Relaxed structures: C2/c PrNbO4(010) on Fd-3m Si(110)

3 cells of PrNbO4(010) on 4 of Si(110), with [102] along [1-10]; the film is strained by +1.8% and −3.9% in the plane and +1.9% along its normal. The learned potential PET-MAD placed the film on the substrate, for up to three pairs of terminations. DFT then relaxed up to 6 Å on each side of the interface, with the rest of the substrate held and the rest of the film rigid, and the same atoms of each slab alone.

The interface (8 H, 24 Nb, 96 O, 24 Pr and 96 Si atoms), relaxed in r2SCAN+rVV10:
248
Lattice="-7.6806 0 0 -3.8403 -10.862 0 0 0 60.48" pbc="T T F"
H -7.673 -8.639 7.166
H -3.832 -8.639 7.166
H -9.589 -6.282 7.166
H -5.749 -6.282 7.166
H -7.673 -3.208 7.166
H -3.832 -3.208 7.166
H -5.749 -0.851 7.166
H -1.909 -0.851 7.166
Si -9.593 -10.842 8.382
Si -5.753 -10.842 8.382
Si -7.672 -9.507 8.383
Si -3.832 -9.507 8.383
Si -5.753 -5.411 8.382
Si -1.913 -5.411 8.382
Si -7.672 -4.076 8.383
Si -3.832 -4.076 8.383
Si -7.675 -8.139 10.282
Si -3.834 -8.139 10.282
Si -9.594 -6.785 10.281
Si -5.754 -6.785 10.281
Si -7.675 -2.708 10.282
Si -3.835 -2.708 10.282
Si -5.754 -1.354 10.281
Si -1.913 -1.354 10.281
Si -9.598 -10.858 12.196
Si -5.758 -10.858 12.196
Si -7.677 -9.503 12.195
Si -3.836 -9.503 12.195
Si -9.598 -5.427 12.196
Si -5.758 -5.427 12.196
Si -7.677 -4.072 12.195
Si -3.836 -4.072 12.195
Si -7.681 -8.146 14.11
Si -3.84 -8.146 14.11
Si -9.601 -6.789 14.11
Si -5.76 -6.789 14.11
Si -7.681 -2.716 14.11
Si -3.84 -2.716 14.11
Si -5.76 -1.358 14.11
Si -1.92 -1.358 14.11
Si -7.681 -9.504 16.03
Si -3.84 -9.504 16.03
Si -5.76 -5.431 16.03
Si -1.92 -5.431 16.03
Si -7.681 -4.073 16.03
Si -3.84 -4.073 16.03
Si -5.76 0 16.03
Si -1.92 0 16.03
Si -7.681 -8.146 17.95
Si -3.84 -8.146 17.95
Si -9.601 -6.789 17.95
Si -5.76 -6.789 17.95
Si -7.681 -2.716 17.95
Si -3.84 -2.716 17.95
Si -5.76 -1.358 17.95
Si -1.92 -1.358 17.95
Si -7.681 -9.504 19.87
Si -3.84 -9.504 19.87
Si -5.76 -5.431 19.87
Si -1.92 -5.431 19.87
Si -7.681 -4.073 19.87
Si -3.84 -4.073 19.87
Si -5.76 0 19.87
Si -1.92 0 19.87
Si -7.681 -8.146 21.79
Si -3.84 -8.146 21.79
Si -9.601 -6.789 21.79
Si -5.76 -6.789 21.79
Si -7.681 -2.716 21.79
Si -3.84 -2.716 21.79
Si -5.76 -1.358 21.79
Si -1.92 -1.358 21.79
Si -7.681 -9.504 23.71
Si -3.84 -9.504 23.71
Si -5.76 -5.431 23.71
Si -1.92 -5.431 23.71
Si -7.681 -4.073 23.71
Si -3.84 -4.073 23.71
Si -5.76 0 23.71
Si -1.92 0 23.71
Si -5.761 -6.857 25.586
Si -9.604 -6.848 25.578
Si -7.69 -2.673 25.598
Si -3.835 -2.659 25.596
Si -7.681 -8.205 25.699
Si -3.842 -8.196 25.661
Si -5.766 -1.301 25.692
Si -1.919 -1.317 25.657
Si -5.744 -5.35 27.348
Si -1.939 -5.462 27.434
Si -7.699 -4.129 27.411
Si -3.829 -4.079 27.431
Si -9.614 -10.798 27.675
Si -7.633 -9.518 27.726
Si -3.862 -9.451 27.677
Si -1.889 -0.039 27.671
Si -9.694 -7.07 29.07
Si -5.693 -6.541 29.299
Si -1.94 -1.742 29.337
Si -7.683 -3.027 29.42
Si -3.926 -2.964 29.448
Si -5.829 -1.566 29.352
Si -7.554 -7.921 29.495
Si -4.039 -8.152 29.655
O -5.817 -5.783 30.881
O -1.936 -1.416 31.041
O -5.883 -1.087 31.021
O -7.02 -8.243 31.112
O -9.479 -9.274 31.185
O -2.091 -4.865 31.282
Pr -5.873 -10.22 31.993
Pr -5.92 -3.42 31.962
Nb -2.087 -3.238 31.989
Pr -9.88 -7.043 32.087
Nb -9.688 -10.565 32.368
Nb -6.066 -6.959 32.422
O -8.156 -3.327 33.049
O -3.694 -3.166 33.002
O -3.783 -10.328 33.062
O -7.954 -10.659 33.16
O -4.275 -7.041 33.192
O -7.766 -6.735 33.215
O -5.744 -5.029 33.752
O -6.147 -1.643 33.751
O -9.546 -8.7 33.907
O -6.199 -8.733 33.867
O -1.839 -1.109 33.869
O -2.387 -5.468 34.019
Nb -7.869 -1.483 34.656
Nb -7.884 -8.746 34.814
Nb -4.059 -5.204 34.751
Pr -7.922 -5.081 34.946
Pr -3.976 -1.53 34.903
Pr -4.031 -8.756 34.981
O -3.748 -3.725 35.836
O -8.214 -2.888 35.822
O -7.51 -0.088 35.837
O -8.139 -10.197 35.921
O -7.614 -7.302 35.932
O -4.386 -6.586 35.937
O -5.661 -9.111 36.804
O -10.101 -8.401 36.801
O -9.502 -5.49 36.804
O -6.26 -4.781 36.801
O -5.661 -1.869 36.804
O -2.42 -1.16 36.801
Pr -9.808 -10.567 37.792
Pr -5.968 -6.946 37.792
Pr -2.127 -3.325 37.792
Nb -5.965 -10.566 37.899
Nb -9.806 -6.945 37.899
Nb -5.965 -3.325 37.899
O -4.368 -10.836 38.843
O -7.564 -10.285 38.833
O -8.208 -7.215 38.843
O -3.723 -6.664 38.833
O -4.368 -3.595 38.843
O -7.564 -3.043 38.833
O -10.128 -9.029 39.67
O -5.642 -8.473 39.674
O -6.288 -5.408 39.67
O -1.802 -4.852 39.674
O -2.448 -1.788 39.67
O -5.642 -1.232 39.674
Nb -4.046 -8.759 40.61
Nb -7.886 -5.139 40.61
Nb -4.046 -1.518 40.61
Pr -7.885 -8.756 40.718
Pr -4.044 -5.136 40.718
Pr -7.885 -1.515 40.718
O -4.34 -10.214 41.711
O -3.744 -7.302 41.705
O -8.18 -6.593 41.711
O -7.584 -3.682 41.705
O -4.34 -2.973 41.711
O -3.744 -0.061 41.705
O -9.502 -9.111 42.598
O -6.26 -8.401 42.596
O -5.661 -5.49 42.598
O -2.42 -4.781 42.596
O -1.821 -1.869 42.598
O -6.26 -1.16 42.596
Pr -5.968 -10.567 43.586
Pr -9.808 -6.946 43.586
Pr -5.968 -3.325 43.586
Nb -9.806 -10.566 43.694
Nb -5.965 -6.945 43.694
Nb -2.125 -3.325 43.694
O -8.208 -10.836 44.638
O -3.723 -10.285 44.627
O -4.368 -7.215 44.638
O -7.564 -6.664 44.627
O -8.208 -3.595 44.638
O -3.723 -3.043 44.627
O -6.288 -9.029 45.465
O -9.483 -8.473 45.469
O -2.448 -5.408 45.465
O -5.642 -4.852 45.469
O -6.288 -1.788 45.465
O -1.802 -1.232 45.469
Nb -7.886 -8.759 46.405
Nb -4.046 -5.139 46.405
Nb -7.886 -1.518 46.405
Pr -4.044 -8.756 46.513
Pr -7.885 -5.136 46.513
Pr -4.044 -1.515 46.513
O -8.18 -10.214 47.505
O -7.584 -7.302 47.5
O -4.34 -6.593 47.505
O -3.744 -3.682 47.5
O -8.18 -2.973 47.505
O -7.584 -0.061 47.5
O -5.649 -9.156 48.482
O -10.115 -8.361 48.481
O -9.489 -5.536 48.482
O -6.275 -4.74 48.481
O -5.649 -1.915 48.482
O -2.435 -1.119 48.481
Pr -9.808 -10.569 49.403
Pr -5.968 -6.949 49.403
Pr -2.128 -3.328 49.403
Nb -5.967 -10.568 49.634
Nb -9.808 -6.947 49.634
Nb -5.967 -3.326 49.634
O -4.279 -10.751 50.489
O -7.657 -10.399 50.489
O -8.119 -7.13 50.489
O -3.817 -6.778 50.489
O -4.279 -3.509 50.489
O -7.657 -3.158 50.489
O -10 -8.884 51.28
O -5.776 -8.649 51.271
O -6.159 -5.263 51.28
O -1.936 -5.028 51.271
O -2.319 -1.642 51.28
O -5.776 -1.407 51.271
Nb -4.05 -8.766 52.108
Nb -7.89 -5.145 52.108
Nb -4.05 -1.524 52.108
Pr -7.888 -8.764 52.364
Pr -4.048 -5.143 52.364
Pr -7.888 -1.523 52.364
O -4.124 -10.194 53.235
O -3.982 -7.338 53.235
O -7.965 -6.573 53.235
O -7.822 -3.718 53.235
O -4.124 -2.953 53.235
O -3.982 -0.097 53.235

The strained slab of C2/c PrNbO4(010) alone (24 Nb, 96 O and 24 Pr atoms), relaxed in r2SCAN+rVV10:
144
Lattice="-7.6806 0 0 -3.8403 -10.862 0 0 0 35.84" pbc="T T F"
O -9.757 -9.148 6.891
O -6.052 -8.402 6.893
O -5.917 -5.527 6.891
O -2.211 -4.782 6.892
O -2.077 -1.907 6.892
O -6.052 -1.161 6.892
Pr -5.976 -10.585 7.798
Pr -9.816 -6.965 7.798
Pr -5.976 -3.344 7.798
Nb -9.819 -10.585 8.002
Nb -5.978 -6.964 8.002
Nb -2.138 -3.344 8.002
O -8.08 -10.716 8.835
O -3.873 -10.459 8.845
O -4.239 -7.095 8.835
O -7.714 -6.839 8.845
O -8.08 -3.475 8.835
O -3.873 -3.218 8.845
O -6.214 -8.945 9.648
O -9.579 -8.607 9.645
O -2.373 -5.324 9.647
O -5.739 -4.987 9.645
O -6.214 -1.703 9.647
O -1.898 -1.366 9.645
Nb -7.896 -8.768 10.515
Nb -4.055 -5.148 10.515
Nb -7.896 -1.527 10.515
Pr -4.055 -8.77 10.702
Pr -7.895 -5.149 10.702
Pr -4.055 -1.528 10.702
O -8.203 -10.203 11.643
O -7.587 -7.335 11.646
O -4.362 -6.582 11.643
O -3.747 -3.715 11.646
O -8.203 -2.962 11.643
O -7.587 -0.094 11.646
O -5.672 -9.122 12.573
O -10.111 -8.413 12.571
O -9.512 -5.502 12.573
O -6.271 -4.792 12.571
O -5.672 -1.881 12.573
O -2.43 -1.172 12.571
Pr -9.818 -10.579 13.561
Pr -5.978 -6.958 13.561
Pr -2.138 -3.337 13.561
Nb -5.976 -10.578 13.668
Nb -9.816 -6.957 13.668
Nb -5.976 -3.336 13.668
O -4.378 -10.847 14.612
O -7.574 -10.296 14.602
O -8.219 -7.227 14.612
O -3.734 -6.676 14.602
O -4.378 -3.606 14.612
O -7.574 -3.055 14.602
O -10.139 -9.04 15.439
O -5.653 -8.484 15.444
O -6.298 -5.42 15.439
O -1.812 -4.864 15.444
O -2.458 -1.799 15.439
O -5.653 -1.243 15.444
Nb -4.056 -8.771 16.38
Nb -7.897 -5.15 16.38
Nb -4.056 -1.53 16.38
Pr -7.895 -8.768 16.487
Pr -4.055 -5.147 16.487
Pr -7.895 -1.526 16.487
O -4.35 -10.225 17.48
O -3.754 -7.314 17.474
O -8.191 -6.605 17.48
O -7.594 -3.693 17.474
O -4.35 -2.984 17.48
O -3.754 -0.073 17.474
O -9.512 -9.122 18.368
O -6.271 -8.413 18.366
O -5.672 -5.502 18.368
O -2.43 -4.792 18.366
O -1.831 -1.881 18.368
O -6.271 -1.172 18.366
Pr -5.978 -10.579 19.356
Pr -9.818 -6.958 19.356
Pr -5.978 -3.337 19.356
Nb -9.816 -10.578 19.463
Nb -5.976 -6.957 19.463
Nb -2.135 -3.336 19.463
O -8.219 -10.847 20.407
O -3.734 -10.296 20.397
O -4.378 -7.227 20.407
O -7.574 -6.676 20.397
O -8.219 -3.606 20.407
O -3.734 -3.055 20.397
O -6.298 -9.04 21.234
O -9.493 -8.484 21.238
O -2.458 -5.42 21.234
O -5.653 -4.864 21.238
O -6.298 -1.799 21.234
O -1.813 -1.243 21.238
Nb -7.897 -8.771 22.174
Nb -4.056 -5.15 22.174
Nb -7.897 -1.53 22.174
Pr -4.055 -8.768 22.282
Pr -7.895 -5.147 22.282
Pr -4.055 -1.526 22.282
O -8.191 -10.225 23.275
O -7.594 -7.314 23.269
O -4.35 -6.605 23.275
O -3.754 -3.693 23.269
O -8.191 -2.984 23.275
O -7.594 -0.073 23.269
O -5.659 -9.168 24.251
O -10.126 -8.373 24.25
O -9.5 -5.547 24.251
O -6.285 -4.752 24.25
O -5.659 -1.927 24.251
O -2.445 -1.131 24.25
Pr -9.819 -10.581 25.172
Pr -5.979 -6.96 25.172
Pr -2.138 -3.34 25.172
Nb -5.978 -10.579 25.404
Nb -9.818 -6.958 25.404
Nb -5.978 -3.338 25.404
O -4.289 -10.762 26.259
O -7.667 -10.411 26.258
O -8.13 -7.142 26.259
O -3.827 -6.79 26.258
O -4.289 -3.521 26.259
O -7.667 -3.169 26.258
O -10.01 -8.895 27.049
O -5.787 -8.66 27.04
O -6.17 -5.274 27.049
O -1.946 -5.04 27.04
O -2.329 -1.654 27.049
O -5.787 -1.419 27.04
Nb -4.06 -8.777 27.877
Nb -7.9 -5.157 27.877
Nb -4.06 -1.536 27.877
Pr -7.898 -8.776 28.133
Pr -4.058 -5.155 28.133
Pr -7.898 -1.534 28.133
O -4.135 -10.205 29.005
O -3.992 -7.35 29.005
O -7.975 -6.585 29.005
O -7.832 -3.729 29.005
O -4.135 -2.964 29.005
O -3.992 -0.109 29.005
